Relaxed structures from a DFT study of these cases:
- an inhibitor layer of CF3C2H4SH (bound by CF3C2H4SH → C3H4SF3* + ½ H2) on bare W(110)
- a full inhibitor layer of CF3C2H4SH (bound by CF3C2H4SH → C3H4SF3* + ½ H2) on bare W(110)

They can include metastable forms and reference structures, such as a clean host or a free molecule. Learned potentials proposed many of the starting structures, and made any amorphous part.

A slab (C24F24H32S8W84), relaxed in r2SCAN+rVV10 with the first 42 atoms held:
172
Lattice="12.9382 0 0 -5.9863 11.47 0 0 0 25" pbc="T T F"
W 3.862 0.273 6
W 11.586 0.819 6
W 6.373 1.365 6
W 1.159 1.912 6
W 8.883 2.458 6
W 3.669 3.004 6
W -1.545 3.55 6
W 6.179 4.096 6
W 0.965 4.643 6
W 8.69 5.189 6
W 3.476 5.735 6
W -1.738 6.281 6
W 5.986 6.827 6
W 0.772 7.374 6
W 8.497 7.92 6
W 3.283 8.466 6
W -1.931 9.012 6
W 5.793 9.558 6
W 0.579 10.104 6
W -4.635 10.651 6
W 3.09 11.197 6
W 0 0 8.235
W 7.724 0.546 8.235
W 2.51 1.092 8.235
W 10.235 1.639 8.235
W 5.021 2.185 8.235
W -0.193 2.731 8.235
W 7.531 3.277 8.235
W 2.317 3.823 8.235
W 10.042 4.37 8.235
W 4.828 4.916 8.235
W -0.386 5.462 8.235
W 7.338 6.008 8.235
W 2.124 6.554 8.235
W -3.09 7.101 8.235
W 4.635 7.647 8.235
W -0.579 8.193 8.235
W 7.145 8.739 8.235
W 1.931 9.285 8.235
W -3.283 9.832 8.235
W 4.441 10.378 8.235
W -0.772 10.924 8.235
W -4.651 10.665 10.437
W 3.842 0.27 10.474
W 11.583 0.828 10.472
W 6.366 1.35 10.477
W 1.16 1.918 10.481
W 8.875 2.465 10.463
W 3.67 3.007 10.477
W -1.546 3.558 10.481
W 6.173 4.093 10.461
W 0.954 4.64 10.462
W 8.692 5.188 10.478
W 3.472 5.726 10.478
W -1.746 6.291 10.462
W 5.987 6.826 10.474
W 0.783 7.368 10.453
W 8.505 7.924 10.477
W 3.272 8.468 10.46
W -1.929 9.023 10.471
W 5.79 9.546 10.473
W 0.566 10.119 10.475
W 3.096 11.204 10.464
W 2.522 1.047 12.618
W 5.035 2.164 12.646
W 4.85 4.911 12.631
W 2.148 6.547 12.645
W -0.569 8.156 12.607
W 7.179 8.751 12.631
W 4.452 10.37 12.633
W -5.95 11.468 12.642
W 7.724 0.53 12.672
W 10.259 1.624 12.653
W -0.156 2.717 12.667
W 7.552 3.258 12.665
W 2.343 3.831 12.705
W 10.054 4.392 12.686
W -0.373 5.467 12.668
W 7.343 5.99 12.653
W -3.093 7.066 12.68
W 4.666 7.639 12.694
W 1.978 9.283 12.653
W -3.291 9.831 12.652
W -0.748 10.942 12.752
S -2.168 8.622 14.397
S 11.131 0.327 14.52
S 3.986 3.523 14.491
S 6.297 7.393 14.497
S 0.395 4.194 14.587
S 2.669 7.965 14.585
S 8.945 3.362 14.659
S 0.683 11.097 14.713
H 4.803 5.393 15.842
H 7.02 9.301 15.845
H -1.147 2.804 15.907
H 9.176 5.437 15.926
H 3.684 10.43 15.927
H 9.33 0.707 16.029
H 5.174 1.058 15.967
H 6.836 1.699 15.99
C 4.102 4.58 16.041
H 7.511 4.818 15.961
H 1.092 6.69 15.952
C 6.226 0.799 16.096
C -0.629 3.743 16.103
C 8.563 4.544 16.06
H 3.089 4.982 16.116
C 1.598 7.648 16.082
C 6.388 8.438 16.056
H 0.871 8.463 16.06
C 4.129 11.418 16.062
H -1.355 4.555 16.175
H 5.353 8.765 16.174
C -2.458 8.993 16.2
H -3.54 9.12 16.274
H -1.985 9.966 16.345
H -2.416 6.984 17.022
H -0.854 7.798 17.034
H 5.547 3.499 17.238
C 4.485 3.743 17.244
H 7.934 7.432 17.201
C 6.86 7.611 17.233
C -1.925 7.949 17.159
C 10.981 0.06 17.298
H 11.539 0.996 17.299
H 0.933 2.808 17.285
H 3.928 2.805 17.264
C 0.303 3.701 17.298
C 8.861 3.789 17.341
H 0.961 4.57 17.295
H 6.363 6.642 17.257
H 3.215 6.889 17.306
C 2.495 7.706 17.301
H 3.063 8.636 17.32
C 6.491 0.037 17.381
H 8.288 2.863 17.384
H 9.913 3.513 17.399
H -0.016 10.549 17.374
H 5.721 10.723 17.354
H 1.565 11.288 17.497
C 4.183 4.443 18.548
C 10.185 0.04 18.581
C 6.043 0.745 18.63
F 4.705 0.952 18.629
C -0.423 3.743 18.621
C 8.531 4.552 18.593
F 4.733 5.679 18.601
F 9.127 5.766 18.618
F 0.896 6.582 18.635
C 1.733 7.645 18.598
C 6.542 8.28 18.55
C -2.158 8.376 18.594
F 7.093 9.514 18.632
F 9.381 1.123 18.684
F 2.851 4.625 18.699
F -1.22 4.827 18.706
F 7.201 4.782 18.691
F 5.207 8.455 18.689
F 3.376 10.435 18.655
F 6.621 1.965 18.753
F -1.226 2.665 18.792
F 0.96 8.742 18.761
F -1.623 9.592 18.841
F -3.472 8.484 18.863
F -1.635 7.516 19.465
F 4.614 3.763 19.605
F 6.962 7.574 19.595
F 10.971 0.015 19.655
F 6.344 0.054 19.729
F 0.419 3.771 19.654
F 8.906 3.897 19.692
F 2.541 7.562 19.654
